Relaxed structures from a DFT study of vanadium on Mo's site beside an adatom of H in free-standing monolayer 2H-MoTe2

They can include metastable forms and reference structures, such as a clean host or a free molecule. Learned potentials proposed many of the starting structures, and made any amorphous part.

A slab (HMo35Te72V, charge +2, net moment 2 μB), relaxed in r2SCAN+rVV10:
109
Lattice="21.2375 0 0 -10.6187 18.3922 0 0 0 20" pbc="T T F"
Te 3.537 2.045 8.207
Te 7.078 2.049 8.192
Te 10.62 2.049 8.176
Te 14.162 2.049 8.192
Te 17.703 2.045 8.21
Te -1.77 5.111 8.191
Te 1.772 5.11 8.193
Te 5.311 5.11 8.193
Te 8.85 5.113 8.18
Te 12.389 5.113 8.181
Te 15.929 5.11 8.192
Te -3.541 8.177 8.183
Te 0.001 8.172 8.193
Te 3.542 8.177 8.181
Te 7.082 8.177 8.176
Te 10.62 8.177 8.181
Te 14.157 8.177 8.176
Te -5.311 11.242 8.183
Te -1.769 11.243 8.176
Te 1.77 11.243 8.177
Te 5.312 11.242 8.182
Te 8.852 11.245 8.194
Te 12.387 11.244 8.191
Te -7.081 14.308 8.192
Te -3.544 14.312 8.192
Te 0 14.308 8.176
Te 3.546 14.312 8.194
Te 7.081 14.309 8.191
Te 10.62 14.313 8.209
Te -5.311 17.377 8.193
Te -1.769 17.376 8.181
Te 1.77 17.377 8.182
Te 5.311 17.375 8.189
Te 0.001 2.019 8.29
Te -8.874 17.389 8.289
Te 8.874 17.387 8.292
Mo 3.585 0.019 10.023
Mo 7.085 0.002 9.987
Mo 10.619 0.01 9.978
Mo 14.157 -0.001 9.987
Mo 17.646 0.014 10.023
Mo 1.807 3.101 10.024
Mo 5.308 3.067 9.998
Mo 8.856 3.069 9.98
Mo 12.383 3.069 9.98
Mo 15.929 3.07 9.998
Mo 19.437 3.106 10.024
Mo -3.538 6.138 9.988
Mo -0.001 6.126 9.994
Mo 3.54 6.141 9.988
Mo 7.084 6.14 9.981
Mo 10.619 6.134 9.978
Mo 14.157 6.14 9.981
Mo -1.774 9.205 9.98
Mo 1.776 9.205 9.98
Mo 5.315 9.196 9.979
Mo 8.846 9.193 9.981
Mo 12.393 9.195 9.981
Mo 15.923 9.196 9.979
Mo -7.075 12.263 9.988
Mo -3.537 12.259 9.979
Mo 0 12.265 9.976
Mo 3.539 12.257 9.98
Mo 7.074 12.265 9.988
Mo 10.621 12.266 9.998
Mo -5.316 15.333 9.994
Mo -1.763 15.332 9.979
Mo 1.763 15.333 9.979
Mo 5.319 15.337 9.995
Mo 8.835 15.279 10.024
Mo 12.402 15.285 10.024
V 0.002 0.004 10.094
H 0 0.001 11.793
Te 7.094 2.05 11.783
Te 10.62 2.048 11.782
Te 14.146 2.049 11.783
Te 3.565 2.061 11.824
Te 17.675 2.061 11.821
Te 0.001 2.162 11.807
Te 5.319 5.123 11.783
Te 8.853 5.114 11.778
Te 12.386 5.114 11.777
Te 15.92 5.123 11.784
Te -1.783 5.153 11.812
Te 1.784 5.152 11.81
Te -3.543 8.187 11.78
Te 0.001 8.189 11.776
Te 3.544 8.188 11.781
Te 7.081 8.177 11.783
Te 10.62 8.174 11.778
Te 14.158 8.177 11.783
Te -5.302 11.235 11.78
Te -1.766 11.245 11.779
Te 1.767 11.245 11.779
Te 5.304 11.235 11.781
Te 8.845 11.231 11.782
Te 12.394 11.23 11.785
Te -7.051 14.277 11.811
Te -3.53 14.304 11.777
Te 0 14.305 11.779
Te 3.531 14.303 11.775
Te 7.051 14.277 11.813
Te 10.62 14.281 11.823
Te -8.749 17.317 11.808
Te 8.749 17.315 11.805
Te -5.268 17.367 11.809
Te -1.759 17.373 11.78
Te 1.76 17.373 11.78
Te 5.268 17.365 11.813

A slab (HMo35Te72V, charge +2), relaxed in r2SCAN+rVV10:
109
Lattice="21.2375 0 0 -10.6187 18.3922 0 0 0 20" pbc="T T F"
Te 3.536 2.043 8.209
Te 7.083 2.046 8.186
Te 10.621 2.043 8.173
Te 14.161 2.046 8.186
Te 17.707 2.043 8.209
Te -1.768 5.111 8.182
Te 1.775 5.11 8.183
Te 5.31 5.103 8.193
Te 8.85 5.11 8.179
Te 12.393 5.11 8.179
Te 15.932 5.102 8.192
Te -3.538 8.173 8.179
Te 0.002 8.164 8.195
Te 3.543 8.175 8.177
Te 7.086 8.175 8.176
Te 10.621 8.171 8.175
Te 14.157 8.176 8.175
Te -5.308 11.236 8.178
Te -1.77 11.242 8.175
Te 1.776 11.241 8.176
Te 5.313 11.236 8.177
Te 8.853 11.242 8.191
Te 12.39 11.241 8.19
Te -7.088 14.31 8.204
Te -3.54 14.308 8.186
Te 0.002 14.302 8.174
Te 3.546 14.309 8.188
Te 7.091 14.308 8.202
Te 10.621 14.305 8.204
Te -5.312 17.372 8.191
Te -1.771 17.374 8.182
Te 1.777 17.373 8.182
Te 5.316 17.371 8.188
Te 0.002 2.012 8.299
Te -8.873 17.391 8.282
Te 8.878 17.391 8.286
Mo 3.584 0.01 10.024
Mo 7.079 0.003 9.986
Mo 10.622 0.002 9.976
Mo 14.166 0.003 9.986
Mo 17.651 0.009 10.023
Mo 1.81 3.116 10.021
Mo 5.318 3.055 9.996
Mo 8.86 3.066 9.978
Mo 12.382 3.064 9.978
Mo 15.928 3.056 9.995
Mo 19.432 3.119 10.021
Mo -3.533 6.135 9.985
Mo 0.002 6.108 9.993
Mo 3.538 6.14 9.985
Mo 7.081 6.138 9.978
Mo 10.622 6.129 9.975
Mo 14.162 6.139 9.978
Mo -1.773 9.204 9.977
Mo 1.778 9.202 9.977
Mo 5.315 9.19 9.977
Mo 8.857 9.192 9.979
Mo 12.386 9.191 9.979
Mo 15.928 9.19 9.976
Mo -7.067 12.252 9.986
Mo -3.541 12.259 9.977
Mo 0.003 12.258 9.974
Mo 3.547 12.26 9.978
Mo 7.07 12.252 9.987
Mo 10.623 12.259 9.997
Mo -5.303 15.33 9.992
Mo -1.76 15.328 9.977
Mo 1.764 15.327 9.977
Mo 5.312 15.332 9.993
Mo 8.859 15.294 10.024
Mo 12.38 15.299 10.025
V 10.627 18.371 10.09
Te 7.099 2.047 11.785
Te 10.621 2.042 11.78
Te 14.145 2.047 11.784
Te 3.564 2.061 11.818
Te 17.679 2.06 11.819
Te 0.002 2.153 11.792
Te 5.319 5.116 11.778
Te 8.853 5.112 11.774
Te 12.39 5.111 11.774
Te 15.923 5.116 11.778
Te -1.781 5.152 11.817
Te 1.787 5.151 11.815
Te -3.54 8.184 11.778
Te 0.002 8.181 11.769
Te 3.545 8.185 11.78
Te 7.085 8.175 11.778
Te 10.621 8.167 11.778
Te 14.158 8.176 11.778
Te -5.299 11.228 11.78
Te -1.767 11.243 11.776
Te 1.773 11.242 11.776
Te 5.304 11.228 11.781
Te 8.845 11.227 11.782
Te 12.398 11.226 11.783
Te -7.056 14.278 11.798
Te -3.525 14.299 11.778
Te 0.002 14.299 11.777
Te 3.531 14.3 11.778
Te 7.061 14.277 11.799
Te 10.621 14.272 11.827
Te -8.745 17.317 11.816
Te 8.753 17.319 11.809
Te -5.267 17.362 11.809
Te -1.76 17.37 11.776
Te 1.766 17.37 11.775
Te 5.272 17.361 11.812
H 10.632 18.365 11.788

A slab (HMo35Te72V, charge +2, net moment 2 μB), relaxed in r2SCAN+rVV10:
109
Lattice="21.2375 0 0 -10.6187 18.3922 0 0 0 20" pbc="T T F"
Te 0.017 2.037 7.54
Te 7.088 2.048 7.521
Te 10.619 2.046 7.514
Te 14.161 2.04 7.541
Te 3.554 2.051 7.514
Te 17.691 2.061 7.503
Te -1.77 5.107 7.524
Te 1.78 5.111 7.522
Te 5.318 5.114 7.521
Te 8.853 5.111 7.512
Te 12.388 5.111 7.521
Te 15.925 5.114 7.518
Te -3.539 8.175 7.521
Te 0.004 8.172 7.521
Te 3.541 8.177 7.513
Te 7.081 8.173 7.515
Te 10.621 8.173 7.52
Te 14.159 8.175 7.513
Te -5.307 11.24 7.521
Te -1.768 11.24 7.515
Te 1.769 11.24 7.516
Te 5.309 11.231 7.517
Te 8.848 11.243 7.544
Te 12.392 11.233 7.519
Te -7.083 14.306 7.529
Te -3.54 14.309 7.521
Te 0 14.305 7.515
Te 3.55 14.31 7.549
Te 7.066 14.284 7.489
Te 10.632 14.288 7.502
Te -8.848 17.387 7.534
Te -5.304 17.379 7.523
Te -1.767 17.37 7.514
Te 1.763 17.375 7.519
Te 5.286 17.367 7.486
Te 8.864 17.376 7.664
Mo 3.556 0.023 9.326
Mo 7.094 0.003 9.317
Mo 10.613 0.005 9.317
V 0.142 0.074 9.339
Mo 17.536 0.067 9.333
Mo 1.803 3.072 9.325
Mo 5.313 3.067 9.319
Mo 8.859 3.074 9.316
Mo 12.38 3.066 9.319
Mo 15.947 3.079 9.325
Mo 19.454 3.062 9.326
Mo 0.003 6.125 9.319
Mo 3.548 6.143 9.317
Mo 7.092 6.134 9.316
Mo 10.614 6.129 9.317
Mo 14.161 6.138 9.318
Mo 17.693 6.128 9.319
Mo -1.766 9.199 9.316
Mo 1.776 9.199 9.316
Mo 5.31 9.191 9.318
Mo 8.847 9.185 9.32
Mo 12.396 9.194 9.318
Mo 15.922 9.193 9.317
Mo 3.545 12.241 9.319
Mo -3.534 12.263 9.316
Mo 0 12.262 9.316
Mo 7.053 12.281 9.326
Mo 10.643 12.272 9.326
Mo 14.155 12.253 9.32
Mo 8.832 15.15 9.334
Mo -5.311 15.333 9.319
Mo -1.764 15.329 9.316
Mo 1.756 15.34 9.319
Mo 12.371 15.321 9.327
Mo 5.358 15.356 9.325
Mo 3.548 18.362 9.325
Te 8.862 17.375 10.829
Te 7.09 2.049 11.113
Te 10.616 2.046 11.12
Te 14.154 2.044 11.105
Te 0.022 2.061 11.121
Te 3.562 2.056 11.133
Te -1.77 5.116 11.118
Te 1.783 5.12 11.118
Te 5.319 5.116 11.113
Te 8.852 5.11 11.12
Te 12.387 5.113 11.114
Te 15.923 5.123 11.122
Te -3.538 8.178 11.113
Te 0.004 8.175 11.113
Te 3.54 8.177 11.12
Te 7.079 8.171 11.12
Te 10.622 8.17 11.116
Te 14.161 8.175 11.121
Te -5.304 11.239 11.114
Te -1.768 11.24 11.116
Te 1.766 11.239 11.118
Te 5.302 11.224 11.124
Te 8.848 11.235 11.103
Te 12.399 11.226 11.124
Te -7.075 14.302 11.115
Te -3.537 14.307 11.113
Te -0.002 14.303 11.118
Te 3.544 14.306 11.093
Te -8.825 17.381 11.128
Te -5.294 17.377 11.118
Te -1.767 17.369 11.119
Te 1.754 17.373 11.121
Te 17.687 2.078 11.151
Te 7.052 14.272 11.166
Te 10.644 14.275 11.154
Te 5.268 17.362 11.168
H 8.756 17.32 12.514

A slab (HMo35Te72V, charge +2, net moment 4 μB), relaxed in r2SCAN+rVV10:
109
Lattice="21.2375 0 0 -10.6187 18.3922 0 0 0 20" pbc="T T F"
Te 10.616 2.044 8.147
Te -1.776 5.134 8.13
Te 12.386 5.11 8.143
Te -3.539 8.179 8.148
Te 7.082 8.173 8.147
Te 14.155 8.177 8.149
Te 1.775 11.235 8.146
Te -7.059 14.288 8.147
Te 1.763 17.369 8.148
Te 5.279 17.36 8.126
Te 3.536 2.026 8.169
Te 7.074 2.039 8.173
Te 14.147 2.042 8.163
Te 17.685 2.055 8.163
Te 1.767 5.089 8.166
Te 5.304 5.098 8.169
Te 8.847 5.111 8.161
Te 15.923 5.119 8.162
Te 0.004 8.163 8.172
Te 3.544 8.167 8.163
Te 10.617 8.177 8.162
Te -5.306 11.235 8.162
Te -1.761 11.235 8.151
Te 5.316 11.236 8.162
Te 8.855 11.253 8.179
Te 12.39 11.251 8.176
Te -3.538 14.306 8.179
Te 0.007 14.298 8.153
Te 3.55 14.305 8.177
Te 7.086 14.311 8.16
Te 10.632 14.325 8.185
Te -8.792 17.327 8.214
Te -5.295 17.364 8.167
Te -1.763 17.369 8.152
Te -0.021 1.988 8.301
Te 8.875 17.411 8.315
Mo 3.615 0.01 10.003
Mo 10.62 0.002 9.951
Mo 17.545 0.026 9.977
Mo 1.828 3.082 9.991
Mo 5.293 3.052 9.973
Mo 8.856 3.061 9.955
Mo 12.372 3.074 9.95
Mo 15.915 3.073 9.958
Mo 19.384 3.171 9.979
Mo -3.532 6.147 9.955
Mo -0.011 6.105 9.965
Mo 3.534 6.124 9.963
Mo 7.073 6.141 9.957
Mo 10.629 6.126 9.952
Mo 14.142 6.139 9.951
Mo -1.777 9.198 9.953
Mo 1.778 9.204 9.955
Mo 5.325 9.186 9.957
Mo 8.838 9.193 9.959
Mo 12.395 9.197 9.958
Mo 15.929 9.185 9.953
Mo -3.528 12.246 9.956
Mo 3.537 12.244 9.956
Mo -7.062 12.276 9.967
Mo 0.011 12.252 9.952
Mo 7.072 12.274 9.966
Mo 10.628 12.286 9.979
Mo -8.786 15.237 10.005
Mo -5.328 15.323 9.976
Mo -1.751 15.332 9.956
Mo 1.761 15.334 9.954
Mo 5.332 15.347 9.967
Mo 8.834 15.254 10.002
Mo -3.525 18.374 9.964
Mo 3.529 18.375 9.956
V -10.427 18.261 10.066
Te 14.139 2.045 11.744
Te -0.031 2.07 11.72
Te 8.851 5.111 11.747
Te 15.918 5.125 11.745
Te 0.002 8.174 11.743
Te 10.619 8.17 11.75
Te -3.519 14.295 11.747
Te 3.537 14.301 11.74
Te 3.556 2.05 11.808
Te 7.091 2.042 11.753
Te 10.62 2.043 11.755
Te 17.663 2.07 11.778
Te 1.771 5.119 11.779
Te 5.311 5.111 11.758
Te 12.387 5.109 11.758
Te -1.787 5.157 11.802
Te -3.54 8.181 11.758
Te 3.543 8.175 11.753
Te 7.08 8.172 11.767
Te 14.159 8.172 11.757
Te -5.293 11.222 11.754
Te -1.758 11.234 11.756
Te 1.772 11.236 11.762
Te 5.306 11.229 11.756
Te 8.846 11.238 11.756
Te 12.398 11.233 11.758
Te -7.024 14.248 11.82
Te 0.009 14.296 11.754
Te 7.054 14.284 11.796
Te 10.629 14.297 11.806
Te 8.737 17.346 11.752
Te -5.24 17.356 11.795
Te -1.747 17.366 11.76
Te 1.758 17.369 11.757
Te 5.25 17.36 11.808
H 10.801 17.851 11.772
Te -8.617 17.248 11.874

A slab (HMo35Te72V, charge +2, net moment 2 μB), relaxed in r2SCAN+rVV10:
109
Lattice="21.2375 0 0 -10.6187 18.3922 0 0 0 20" pbc="T T F"
Te 3.533 2.047 8.186
Te 7.079 2.042 8.172
Te 10.623 2.048 8.185
Te 14.158 2.041 8.216
Te -1.771 5.111 8.195
Te 1.769 5.118 8.161
Te 5.309 5.108 8.18
Te 8.848 5.108 8.181
Te 12.386 5.104 8.182
Te 15.925 5.106 8.209
Te -3.542 8.171 8.178
Te 0 8.171 8.188
Te 3.545 8.171 8.183
Te 7.08 8.173 8.164
Te 10.616 8.172 8.18
Te 14.156 8.169 8.176
Te -5.31 11.233 8.178
Te -1.766 11.238 8.174
Te 1.772 11.239 8.17
Te 5.314 11.24 8.191
Te 8.846 11.24 8.193
Te 12.387 11.239 8.18
Te -7.07 14.296 8.166
Te -3.54 14.304 8.182
Te 0.006 14.305 8.183
Te 3.545 14.305 8.205
Te 7.077 14.309 8.204
Te 10.61 14.307 8.188
Te -5.293 17.364 8.15
Te -1.768 17.374 8.182
Te 1.769 17.372 8.194
Te -0.006 2.031 8.252
Te 17.692 2.034 8.266
Te -8.858 17.37 8.255
Te 5.315 17.377 8.27
Te 8.851 17.386 8.287
Mo 10.616 0.006 9.984
Mo 14.122 0.002 10.024
V 21.227 0.008 10.026
Mo -1.783 3.105 10.026
Mo 1.797 3.122 9.995
Mo 5.314 3.06 9.976
Mo 8.842 3.058 9.976
Mo 12.382 3.072 9.996
Mo 15.909 3.077 10.027
Mo -3.533 6.146 9.994
Mo 0.016 6.118 9.986
Mo 3.527 6.117 9.977
Mo 7.076 6.141 9.973
Mo 10.622 6.127 9.977
Mo 14.141 6.138 9.986
Mo -1.779 9.198 9.976
Mo 1.775 9.205 9.975
Mo 5.326 9.186 9.977
Mo 8.837 9.186 9.977
Mo 12.392 9.196 9.975
Mo 15.926 9.19 9.976
Mo 3.529 12.246 9.985
Mo -7.078 12.265 9.976
Mo -3.538 12.254 9.972
Mo 0.006 12.256 9.976
Mo 7.08 12.266 9.996
Mo 10.625 12.266 9.985
Mo -5.319 15.341 9.975
Mo -1.768 15.327 9.975
Mo 1.764 15.329 9.992
Mo 5.313 15.304 10.025
Mo 8.849 15.276 10.025
Mo 12.41 15.259 9.991
Mo -7 18.388 9.983
Mo -3.555 18.39 9.973
Mo 17.682 0.007 10.121
Te -8.811 17.36 11.744
Te 0.024 2.049 11.783
Te 3.551 2.047 11.781
Te 7.079 2.041 11.776
Te 10.604 2.048 11.784
Te 14.126 2.057 11.817
Te 17.693 2.188 11.845
Te 1.78 5.133 11.809
Te 5.312 5.109 11.769
Te 8.844 5.109 11.769
Te 12.376 5.118 11.79
Te -1.757 5.157 11.808
Te 15.911 5.152 11.795
Te -3.542 8.191 11.786
Te 0.003 8.183 11.767
Te 3.544 8.172 11.767
Te 7.08 8.168 11.786
Te 10.617 8.172 11.771
Te 14.154 8.182 11.781
Te -5.307 11.236 11.771
Te -1.769 11.24 11.774
Te 1.762 11.231 11.785
Te 5.306 11.224 11.779
Te 8.854 11.224 11.778
Te 12.397 11.231 11.776
Te -7.054 14.287 11.795
Te -3.54 14.301 11.765
Te -0.011 14.296 11.779
Te 3.512 14.27 11.796
Te 7.076 14.274 11.829
Te 10.643 14.272 11.813
Te 5.175 17.298 11.837
Te 8.991 17.314 11.819
Te -5.282 17.361 11.802
Te -1.78 17.371 11.771
Te 1.721 17.361 11.806
H 7.065 18.371 11.85

A slab (HMo35Te72V), relaxed in r2SCAN+rVV10:
109
Lattice="21.2375 0 0 -10.6187 18.3922 0 0 0 20" pbc="T T F"
Te 3.533 2.04 8.221
Te 7.074 2.043 8.195
Te 10.619 2.045 8.184
Te 14.164 2.043 8.196
Te 17.704 2.039 8.222
Te -1.769 5.102 8.203
Te 1.769 5.102 8.202
Te 5.307 5.104 8.196
Te 8.848 5.109 8.183
Te 12.39 5.108 8.184
Te 15.931 5.104 8.197
Te -3.541 8.172 8.185
Te -0.001 8.166 8.193
Te 3.54 8.172 8.184
Te 7.08 8.174 8.183
Te 10.619 8.176 8.185
Te 14.157 8.173 8.184
Te -5.313 11.24 8.186
Te -1.772 11.238 8.18
Te 1.77 11.239 8.18
Te 5.311 11.24 8.185
Te 8.851 11.245 8.197
Te 12.386 11.245 8.197
Te -7.085 14.309 8.202
Te -3.546 14.308 8.193
Te -0.001 14.306 8.18
Te 3.545 14.308 8.192
Te 7.084 14.309 8.203
Te 10.618 14.312 8.224
Te -5.315 17.373 8.204
Te -1.771 17.372 8.183
Te 1.771 17.372 8.185
Te 5.315 17.373 8.204
Te 0 2.006 8.299
Te -8.88 17.387 8.298
Te 8.879 17.386 8.299
Mo 3.577 0.009 10.029
Mo 10.618 0 9.978
Mo 17.658 0.009 10.03
Mo 1.798 3.096 10.029
Mo 5.312 3.066 10
Mo 8.851 3.067 9.98
Mo 12.387 3.066 9.981
Mo 15.925 3.066 10.001
Mo 19.44 3.095 10.029
Mo -3.539 6.139 9.99
Mo 0.001 6.129 9.997
Mo 3.539 6.139 9.989
Mo 7.082 6.133 9.98
Mo 10.619 6.13 9.977
Mo 14.156 6.133 9.981
Mo -5.311 9.195 9.979
Mo -1.773 9.199 9.979
Mo 1.772 9.199 9.978
Mo 5.31 9.195 9.978
Mo 8.848 9.194 9.981
Mo 12.39 9.193 9.981
Mo -7.072 12.258 9.991
Mo -3.538 12.257 9.979
Mo -0.001 12.261 9.974
Mo 3.537 12.258 9.978
Mo 7.072 12.256 9.99
Mo 10.618 12.257 10.002
Mo -5.31 15.326 9.997
Mo -1.767 15.329 9.978
Mo 1.765 15.327 9.978
Mo 5.307 15.325 9.997
Mo 8.835 15.287 10.032
Mo 12.402 15.288 10.03
Mo -3.53 18.389 9.989
Mo 3.531 18.389 9.99
V 10.616 18.388 10.094
Te 7.092 2.044 11.782
Te 10.618 2.043 11.773
Te 14.145 2.044 11.783
Te 0.001 2.144 11.807
Te 3.563 2.058 11.819
Te 17.675 2.057 11.82
Te -1.781 5.145 11.807
Te 1.782 5.146 11.807
Te 5.316 5.12 11.781
Te 8.851 5.111 11.774
Te 12.386 5.11 11.774
Te 15.921 5.12 11.783
Te -3.542 8.185 11.778
Te 0 8.186 11.776
Te 3.542 8.185 11.777
Te 7.079 8.175 11.774
Te 10.618 8.171 11.774
Te 14.158 8.174 11.776
Te -5.301 11.232 11.777
Te -1.767 11.241 11.773
Te 1.766 11.241 11.772
Te 5.3 11.232 11.777
Te 8.842 11.228 11.784
Te 12.394 11.228 11.783
Te -7.052 14.276 11.809
Te -3.529 14.298 11.776
Te -0.001 14.301 11.771
Te 3.527 14.298 11.776
Te 7.05 14.274 11.808
Te 10.619 14.277 11.82
Te -8.758 17.319 11.81
Te 8.748 17.313 11.815
Te -5.27 17.362 11.806
Te -1.759 17.367 11.778
Te 1.758 17.367 11.777
Te 5.269 17.361 11.807
H 10.583 18.36 11.796

A slab (HMo35Te72V), relaxed in r2SCAN+rVV10:
109
Lattice="21.2375 0 0 -10.6187 18.3922 0 0 0 20" pbc="T T F"
Te -0.001 2.019 8.243
Te 3.538 2.047 8.176
Te 7.078 2.043 8.171
Te 10.621 2.045 8.181
Te 14.164 2.039 8.208
Te -1.764 5.109 8.187
Te 1.771 5.108 8.176
Te 5.307 5.111 8.173
Te 8.848 5.11 8.172
Te 12.389 5.105 8.185
Te 15.933 5.103 8.201
Te -3.538 8.17 8.181
Te 0.003 8.172 8.177
Te 3.542 8.175 8.171
Te 7.079 8.176 8.173
Te 10.617 8.175 8.176
Te 14.158 8.172 8.176
Te -5.309 11.238 8.172
Te -1.767 11.238 8.169
Te 1.772 11.238 8.173
Te 5.313 11.242 8.185
Te 8.843 11.244 8.188
Te 12.387 11.242 8.18
Te -7.082 14.307 8.173
Te -3.541 14.305 8.173
Te 0.004 14.304 8.178
Te 3.544 14.301 8.194
Te 7.079 14.312 8.207
Te 10.613 14.307 8.199
Te -8.874 17.384 8.228
Te -5.311 17.37 8.165
Te -1.77 17.37 8.168
Te 1.771 17.371 8.193
Te 17.704 2.029 8.268
Te 5.317 17.368 8.258
Te 8.866 17.392 8.295
V 0.029 0.009 10.016
Mo 3.575 0.011 9.974
Mo 10.608 -0.002 9.974
Mo 14.131 0.001 10.014
Mo -1.764 3.11 10.016
Mo 1.796 3.088 9.986
Mo 5.312 3.068 9.967
Mo 8.847 3.066 9.967
Mo 12.386 3.063 9.987
Mo 15.91 3.076 10.017
Mo -3.529 6.137 9.987
Mo 0.006 6.134 9.978
Mo 3.538 6.138 9.969
Mo 7.079 6.132 9.966
Mo 10.615 6.131 9.97
Mo 14.155 6.137 9.979
Mo -5.309 9.196 9.97
Mo -1.767 9.2 9.969
Mo 1.775 9.197 9.967
Mo 5.309 9.193 9.971
Mo 8.846 9.193 9.972
Mo 12.39 9.194 9.97
Mo -7.071 12.262 9.97
Mo -3.536 12.258 9.964
Mo 0 12.257 9.967
Mo 3.534 12.251 9.978
Mo 7.074 12.262 9.992
Mo 10.619 12.252 9.981
Mo -5.31 15.328 9.967
Mo -1.768 15.328 9.965
Mo 1.767 15.321 9.983
Mo 5.299 15.299 10.016
Mo 8.845 15.285 10.021
Mo 12.402 15.298 9.986
Mo -3.538 18.386 9.963
Mo 7.055 18.382 10.109
Te 0.03 2.038 11.773
Te 3.557 2.048 11.773
Te 7.078 2.041 11.758
Te 10.603 2.044 11.769
Te 14.133 2.054 11.806
Te 17.704 2.168 11.818
Te 1.781 5.121 11.778
Te 5.31 5.111 11.76
Te 8.843 5.109 11.762
Te 12.379 5.117 11.771
Te 15.92 5.145 11.787
Te -1.751 5.152 11.8
Te -3.537 8.189 11.769
Te 0.006 8.183 11.764
Te 3.54 8.174 11.766
Te 7.077 8.169 11.765
Te 10.617 8.174 11.764
Te 14.157 8.183 11.769
Te -5.304 11.241 11.763
Te -1.77 11.241 11.763
Te 1.762 11.23 11.767
Te 5.303 11.225 11.774
Te 8.85 11.227 11.774
Te 12.398 11.234 11.766
Te -7.063 14.299 11.776
Te -3.539 14.303 11.757
Te -0.012 14.296 11.765
Te 3.51 14.269 11.79
Te 7.076 14.279 11.815
Te 10.646 14.273 11.794
Te 5.177 17.294 11.826
Te 9.015 17.321 11.795
Te -8.823 17.377 11.757
Te -5.298 17.367 11.769
Te -1.782 17.367 11.765
Te 1.723 17.361 11.786
H 7.116 18.294 11.835

A slab (HMo35Te72V), relaxed in r2SCAN+rVV10:
109
Lattice="21.2375 0 0 -10.6187 18.3922 0 0 0 20" pbc="T T F"
Te 0.013 2.038 7.538
Te 3.54 2.043 7.538
Te 7.079 2.042 7.519
Te 10.616 2.043 7.517
Te 14.157 2.041 7.543
Te 17.685 2.065 7.502
Te -1.768 5.105 7.535
Te 1.774 5.118 7.509
Te 5.308 5.109 7.519
Te 8.847 5.107 7.527
Te 12.386 5.109 7.519
Te 15.924 5.116 7.52
Te -3.538 8.176 7.518
Te 0.001 8.175 7.521
Te 3.539 8.176 7.525
Te 7.078 8.172 7.518
Te 10.617 8.172 7.519
Te 14.159 8.175 7.527
Te -5.307 11.24 7.518
Te -1.768 11.24 7.526
Te 1.77 11.24 7.517
Te 5.305 11.231 7.515
Te 8.846 11.24 7.545
Te 12.393 11.232 7.521
Te -7.081 14.308 7.535
Te -3.539 14.305 7.521
Te 0.001 14.304 7.517
Te 3.548 14.309 7.545
Te 7.07 14.286 7.496
Te 10.632 14.282 7.502
Te -8.847 17.385 7.539
Te -5.3 17.369 7.51
Te -1.769 17.368 7.525
Te 1.76 17.37 7.515
Te 5.29 17.372 7.496
Te 8.88 17.389 7.648
Mo 10.622 0.003 9.316
V 0.13 0.075 9.325
Mo 17.567 0.068 9.324
Mo 1.772 3.104 9.321
Mo 5.321 3.071 9.317
Mo 8.849 3.057 9.316
Mo 12.374 3.07 9.318
Mo 15.942 3.082 9.321
Mo 19.444 3.052 9.321
Mo 0.015 6.134 9.317
Mo 3.537 6.13 9.316
Mo 7.073 6.134 9.316
Mo 10.622 6.132 9.317
Mo 14.154 6.127 9.317
Mo 17.689 6.141 9.317
Mo -5.302 9.2 9.316
Mo -1.77 9.192 9.316
Mo 1.766 9.203 9.316
Mo 5.314 9.197 9.317
Mo 8.846 9.181 9.319
Mo 12.383 9.194 9.318
Mo 3.542 12.243 9.317
Mo 14.163 12.248 9.318
Mo -3.543 12.263 9.316
Mo 0.008 12.266 9.316
Mo 7.047 12.269 9.322
Mo 10.64 12.265 9.323
Mo 8.843 15.179 9.324
Mo -5.299 15.338 9.317
Mo -1.765 15.319 9.316
Mo 1.756 15.337 9.317
Mo 5.347 15.348 9.318
Mo 12.366 15.312 9.321
Mo -7.044 18.374 9.321
Mo -3.541 18.39 9.316
Mo 3.53 18.361 9.321
Te 8.881 17.388 10.818
Te 3.545 2.046 11.1
Te 7.08 2.041 11.112
Te 10.614 2.043 11.115
Te 14.152 2.043 11.096
Te 0.018 2.056 11.108
Te 17.683 2.078 11.141
Te -1.768 5.11 11.101
Te 1.776 5.124 11.126
Te 5.308 5.11 11.113
Te 8.846 5.107 11.105
Te 12.385 5.11 11.115
Te 15.923 5.122 11.117
Te -3.538 8.178 11.115
Te 0 8.176 11.112
Te 3.538 8.175 11.106
Te 7.077 8.17 11.116
Te 10.618 8.17 11.115
Te 14.16 8.175 11.106
Te -5.305 11.239 11.116
Te -1.768 11.24 11.105
Te 1.768 11.24 11.116
Te 5.3 11.227 11.121
Te 8.845 11.234 11.097
Te 12.398 11.228 11.118
Te -7.077 14.305 11.102
Te -3.537 14.304 11.112
Te 0 14.303 11.116
Te 3.545 14.308 11.09
Te 7.061 14.279 11.143
Te 10.64 14.276 11.142
Te -8.829 17.379 11.108
Te -5.293 17.368 11.126
Te -1.769 17.368 11.106
Te 1.754 17.368 11.12
Te 5.276 17.367 11.143
H 8.782 17.329 12.504
